Computed properties of ScSe4 (P4/mcc)

This crystal was derived from ScTe4 (P4/mcc; itself a constructed crystal) by replacing Te by Se.

We optimised the atoms and lattice with plane-wave r2SCAN in VASP, keeping the symmetry. We then ran the hybrid HSE06 (VASP) on the result. For comparison we relaxed it with PBEsol (VASP) and the machine-learned potential MACE-MPA-0.

Computing times, on virtual CPUs of a shared Intel Xeon server
Method | k-points | One run
r2SCAN (VASP) | 6×6×5 | not given
r2SCAN (GPAW) | 6×6×5 | 2.5 min on 6 CPUs
PBEsol (VASP) | 6×6×5 | not given
rSCAN (GPAW) | 6×6×5 | 2.6 min on 6 CPUs
OFR2 (VASP) | 6×6×5 | not given
HSE06 (VASP) | 6×6×6 | not given
HSE12s (VASP) | 6×6×6 | not given
MACE-MPA-0 | n/a | under 1 s on 1 CPU
One run is the wall time to compute the 10-atom cell from scratch, at fixed geometry with those k-points, plus any analysis of its bands, orbitals and charges, which differs between methods. HSE06 (VASP) takes its exact exchange from every second k-point along each axis.

HSE06 tends to make a metal's bands too wide and its moments too large, so a GGA is often nearer to measurement. The density of states is a broadened average over interpolated bands, and can be 20% or more from the value at the Fermi level itself.

Formation energy (eV/atom): r2SCAN gives −0.848, PBEsol gives −0.791, MACE-MPA-0 gives −0.770
Volume per atom (Å³): r2SCAN gives 24.25, PBEsol gives 22.97, MACE-MPA-0 gives 26.08
Bulk modulus (GPa): r2SCAN gives 41, PBEsol gives 41, MACE-MPA-0 gives 30
Density of states at E_F (states/eV per atom): r2SCAN gives 0.32, HSE06 gives 0.22, PBEsol gives 0.29
Shear modulus (GPa): r2SCAN gives 28, MACE-MPA-0 gives 15
Debye temperature from elasticity (K): r2SCAN gives 270, MACE-MPA-0 gives 205

It has no band gap in r2SCAN, and the states at the Fermi level are mainly Se p. It has none in HSE06 or HSE12s either.

At 0 K, PBEsol finds no imaginary vibration at the zone centre.

The crystal is tetragonal (P4/mcc). Its primitive cell in extended XYZ format, in Å:
10
Lattice="5.7992 0 0 0 5.7992 0 0 0 7.2094" pbc="T T T"
Sc 0 0 1.802
Sc 0 0 5.407
Se 0.816 2.016 0
Se 4.983 3.783 0
Se 3.783 0.816 0
Se 2.016 4.983 0
Se 0.816 3.783 3.605
Se 4.983 2.016 3.605
Se 3.783 4.983 3.605
Se 2.016 0.816 3.605